Relaxed structures from a DFT study of CF4 adsorbed on amorphous Al2O3 with 7.2 OH per nm²

They can include metastable forms and reference structures, such as a clean host or a free molecule. Learned potentials proposed many of the starting structures, and made any amorphous part.

A slab (Al36CF4H14O61), relaxed in r2SCAN+rVV10 with the first 52 atoms held:
116
Lattice="10.3634 0 0 -0.0736 10.699 0 0 0 29" pbc="T T F"
H 0.559 4.656 5
H 9.607 0.713 5.199
H 5.632 10.403 5.731
O 0.467 5.129 5.829
O 9.748 10.666 5.761
H 9.216 6.821 6.071
O 5.081 10.394 6.52
H 5.85 3.325 6.611
H 1.074 0.032 6.696
O 8.667 6.339 6.703
O 9.895 2.857 6.856
O 7.309 9.059 6.923
O 7.394 1.112 7.008
O 5.21 2.731 7.013
O 2.407 3.369 7.13
Al 9.449 4.684 7.081
Al 1.776 5.05 7.104
O 2.843 6.349 7.106
Al 8.641 10.293 7.097
O 1.708 0.529 7.281
Al 1.059 2.227 7.485
Al 5.694 1.061 7.626
O 7.882 4.029 7.639
O 9.609 8.793 7.656
Al 8.473 2.212 7.85
Al 5.698 9.097 7.78
Al 8.071 7.673 7.858
O 3.776 9.044 8.201
Al 3.864 3.176 8.336
O 0.419 4.942 8.326
O 9.387 0.712 8.424
Al 3.141 7.388 8.432
O 4.031 1.361 8.509
O 6.329 7.542 8.528
Al 2.936 10.63 8.5
O 5.972 10.427 8.972
Al 6.879 4.149 9.114
O 0.801 2.328 9.245
O 5.134 4.168 9.174
Al 10.305 8.272 9.16
O 1.593 7.613 9.329
O 9.011 7.104 9.36
O 7.605 2.534 9.503
O 2.728 4.054 9.619
Al 0.226 0.58 9.739
O 4.096 6.629 9.674
Al 0.954 4.024 9.782
O 1.936 10.629 9.955
O 7.274 5.504 10.122
Al 5.875 6.843 10.183
O 9.971 9.604 10.252
Al 4.009 4.947 10.604
Al 5.875 10.12 10.639
Al 8.895 5.929 10.706
O 10.07 4.554 10.959
Al 8.004 1.817 11.094
Al 1.992 7.278 11.079
O 9.726 1.313 11.207
O 6.368 8.453 11.194
O 4.379 10.552 11.496
O 6.866 0.555 11.584
O 2.481 5.654 11.568
O 5.235 5.975 11.62
O 0.283 7.432 11.668
Al 2.547 10.403 11.68
O 4.49 3.603 11.811
Al 10.105 9.138 11.902
O 2.746 8.535 12.062
O 7.6 3.117 12.179
O 2.298 1.445 12.289
O 8.628 5.93 12.514
O 0.893 10.242 12.526
Al 0.377 1.228 12.722
Al 3.503 2.547 12.797
Al 6.009 3.342 12.813
Al 9.708 4.351 12.835
Al 7.077 8.516 12.872
Al 5.374 0.233 13.031
O 8.826 8.611 12.954
Al 2.262 5.399 13.299
Al 5.144 6.157 13.323
O 0.222 2.892 13.367
O 5.054 1.909 13.499
Al 9.956 7.052 13.457
O 0.563 5.528 13.556
H 1.622 3.342 13.841
O 2.582 3.718 13.803
O 6.502 7.153 13.802
O 6.637 9.993 13.789
O 6.036 4.728 13.934
O 3.501 6.559 13.887
Al 2.855 8.351 13.932
O 3.939 9.953 13.899
O 9.435 0.843 13.962
Al 7.654 5.635 14.1
O 0.992 8.055 14.169
O 8.649 4.162 14.355
Al 8.035 10.665 14.692
Al 9.241 2.517 14.783
O 8.861 6.761 14.946
H 3.983 10.018 14.87
H 0.851 8.371 15.07
F 2.231 1.105 15.341
O 7.597 1.606 15.28
H 8.567 7.605 15.349
O 3.002 8.626 15.693
O 8.418 9.422 15.844
H 7.003 1.862 15.985
O 10.123 2.482 16.271
H 3.031 7.883 16.294
F 3.96 0.86 16.612
C 2.696 1.295 16.571
H 8.952 9.653 16.606
H 10.328 3.312 16.698
F 2.688 2.583 16.86
F 1.975 0.624 17.437

A slab (Al36CF4H14O61), relaxed in r2SCAN+rVV10 with the first 52 atoms held:
116
Lattice="10.3634 0 0 -0.0736 10.699 0 0 0 29" pbc="T T F"
H 0.559 4.656 5
H 9.607 0.713 5.199
H 5.632 10.403 5.731
O 0.467 5.129 5.829
O 9.748 10.666 5.761
H 9.216 6.821 6.071
O 5.081 10.394 6.52
H 5.85 3.325 6.611
H 1.074 0.032 6.696
O 8.667 6.339 6.703
O 9.895 2.857 6.856
O 7.309 9.059 6.923
O 7.394 1.112 7.008
O 5.21 2.731 7.013
O 2.407 3.369 7.13
Al 9.449 4.684 7.081
Al 1.776 5.05 7.104
O 2.843 6.349 7.106
Al 8.641 10.293 7.097
O 1.708 0.529 7.281
Al 1.059 2.227 7.485
Al 5.694 1.061 7.626
O 7.882 4.029 7.639
O 9.609 8.793 7.656
Al 8.473 2.212 7.85
Al 5.698 9.097 7.78
Al 8.071 7.673 7.858
O 3.776 9.044 8.201
Al 3.864 3.176 8.336
O 0.419 4.942 8.326
O 9.387 0.712 8.424
Al 3.141 7.388 8.432
O 4.031 1.361 8.509
O 6.329 7.542 8.528
Al 2.936 10.63 8.5
O 5.972 10.427 8.972
Al 6.879 4.149 9.114
O 0.801 2.328 9.245
O 5.134 4.168 9.174
Al 10.305 8.272 9.16
O 1.593 7.613 9.329
O 9.011 7.104 9.36
O 7.605 2.534 9.503
O 2.728 4.054 9.619
Al 0.226 0.58 9.739
O 4.096 6.629 9.674
Al 0.954 4.024 9.782
O 1.936 10.629 9.955
O 7.274 5.504 10.122
Al 5.875 6.843 10.183
O 9.971 9.604 10.252
Al 4.009 4.947 10.604
Al 5.885 10.121 10.64
Al 8.893 5.934 10.7
O 10.055 4.546 10.953
Al 8.014 1.817 11.089
Al 1.988 7.267 11.082
O 9.742 1.327 11.217
O 6.373 8.45 11.192
O 4.387 10.539 11.495
O 6.885 0.554 11.576
O 2.478 5.651 11.571
O 5.234 5.973 11.622
O 0.265 7.418 11.659
Al 2.553 10.398 11.683
O 4.514 3.567 11.768
Al 10.1 9.122 11.898
O 2.729 8.536 12.06
O 7.629 3.121 12.182
O 2.308 1.428 12.314
O 8.612 5.927 12.511
O 0.88 10.227 12.536
Al 0.403 1.208 12.717
Al 3.492 2.586 12.829
Al 6.009 3.334 12.783
Al 9.676 4.361 12.81
Al 7.066 8.506 12.871
Al 5.358 0.233 13.035
O 8.818 8.617 12.962
O 0.306 2.918 13.342
Al 2.269 5.356 13.314
Al 5.126 6.144 13.326
O 5.069 1.908 13.497
O 0.548 5.513 13.535
Al 9.956 7.038 13.459
H 1.248 3.252 13.663
O 2.629 3.741 13.797
O 6.49 7.146 13.805
O 6.635 9.993 13.783
O 6.043 4.716 13.918
O 3.49 6.574 13.884
Al 2.846 8.339 13.933
O 3.935 9.944 13.899
O 9.418 0.924 13.95
Al 7.639 5.629 14.091
O 0.977 8.044 14.167
O 8.652 4.139 14.341
Al 8.051 10.65 14.657
Al 9.156 2.517 14.87
O 8.852 6.737 14.943
H 3.965 10.015 14.869
H 0.82 8.4 15.05
O 7.594 1.558 15.346
F 2.188 1.074 15.357
H 8.57 7.581 15.351
O 2.974 8.644 15.692
O 8.5 9.416 15.794
H 6.929 1.781 15.997
O 10.096 2.516 16.308
H 2.974 7.909 16.303
F 3.955 0.875 16.586
C 2.681 1.287 16.57
H 0.116 3.336 16.617
H 8.961 9.667 16.595
F 2.655 2.576 16.851
F 1.994 0.61 17.462

A slab (Al36CF4H14O61), relaxed in r2SCAN+rVV10 with the first 52 atoms held:
116
Lattice="10.3634 0 0 -0.0736 10.699 0 0 0 29" pbc="T T F"
H 0.559 4.656 5
H 9.607 0.713 5.199
H 5.632 10.403 5.731
O 0.467 5.129 5.829
O 9.748 10.666 5.761
H 9.216 6.821 6.071
O 5.081 10.394 6.52
H 5.85 3.325 6.611
H 1.074 0.032 6.696
O 8.667 6.339 6.703
O 9.895 2.857 6.856
O 7.309 9.059 6.923
O 7.394 1.112 7.008
O 5.21 2.731 7.013
O 2.407 3.369 7.13
Al 9.449 4.684 7.081
Al 1.776 5.05 7.104
O 2.843 6.349 7.106
Al 8.641 10.293 7.097
O 1.708 0.529 7.281
Al 1.059 2.227 7.485
Al 5.694 1.061 7.626
O 7.882 4.029 7.639
O 9.609 8.793 7.656
Al 8.473 2.212 7.85
Al 5.698 9.097 7.78
Al 8.071 7.673 7.858
O 3.776 9.044 8.201
Al 3.864 3.176 8.336
O 0.419 4.942 8.326
O 9.387 0.712 8.424
Al 3.141 7.388 8.432
O 4.031 1.361 8.509
O 6.329 7.542 8.528
Al 2.936 10.63 8.5
O 5.972 10.427 8.972
Al 6.879 4.149 9.114
O 0.801 2.328 9.245
O 5.134 4.168 9.174
Al 10.305 8.272 9.16
O 1.593 7.613 9.329
O 9.011 7.104 9.36
O 7.605 2.534 9.503
O 2.728 4.054 9.619
Al 0.226 0.58 9.739
O 4.096 6.629 9.674
Al 0.954 4.024 9.782
O 1.936 10.629 9.955
O 7.274 5.504 10.122
Al 5.875 6.843 10.183
O 9.971 9.604 10.252
Al 4.009 4.947 10.604
Al 5.884 10.121 10.64
Al 8.893 5.934 10.701
O 10.055 4.546 10.953
Al 8.014 1.817 11.089
Al 1.987 7.267 11.082
O 9.742 1.327 11.217
O 6.373 8.45 11.192
O 4.387 10.539 11.495
O 6.884 0.554 11.577
O 2.478 5.651 11.57
O 5.234 5.973 11.622
O 0.264 7.418 11.658
Al 2.553 10.398 11.683
O 4.514 3.567 11.768
Al 10.1 9.122 11.898
O 2.729 8.536 12.059
O 7.629 3.121 12.182
O 2.308 1.428 12.314
O 8.612 5.927 12.511
O 0.879 10.227 12.536
Al 0.402 1.208 12.717
Al 3.492 2.586 12.829
Al 6.009 3.334 12.784
Al 9.676 4.361 12.81
Al 7.066 8.506 12.872
Al 5.358 0.233 13.036
O 8.818 8.617 12.961
O 0.306 2.918 13.343
Al 2.269 5.356 13.314
Al 5.126 6.144 13.326
O 5.069 1.908 13.498
O 0.548 5.513 13.535
Al 9.955 7.038 13.459
H 1.249 3.252 13.663
O 2.628 3.74 13.797
O 6.49 7.146 13.805
O 6.636 9.993 13.783
O 9.416 0.924 13.949
O 6.043 4.716 13.918
O 3.49 6.574 13.883
Al 2.845 8.339 13.932
O 3.935 9.943 13.899
Al 7.639 5.629 14.091
O 0.976 8.045 14.166
O 8.652 4.138 14.341
Al 8.052 10.65 14.659
Al 9.156 2.516 14.871
O 8.853 6.737 14.943
H 3.965 10.011 14.87
H 0.818 8.405 15.048
O 7.596 1.557 15.35
F 2.191 1.073 15.36
H 8.572 7.582 15.35
O 2.972 8.645 15.692
O 8.5 9.415 15.794
H 6.936 1.778 16.007
O 10.096 2.516 16.309
H 2.972 7.909 16.302
F 3.957 0.875 16.589
C 2.684 1.287 16.573
H 0.126 3.333 16.611
H 8.959 9.666 16.596
F 2.659 2.576 16.852
F 1.997 0.612 17.466
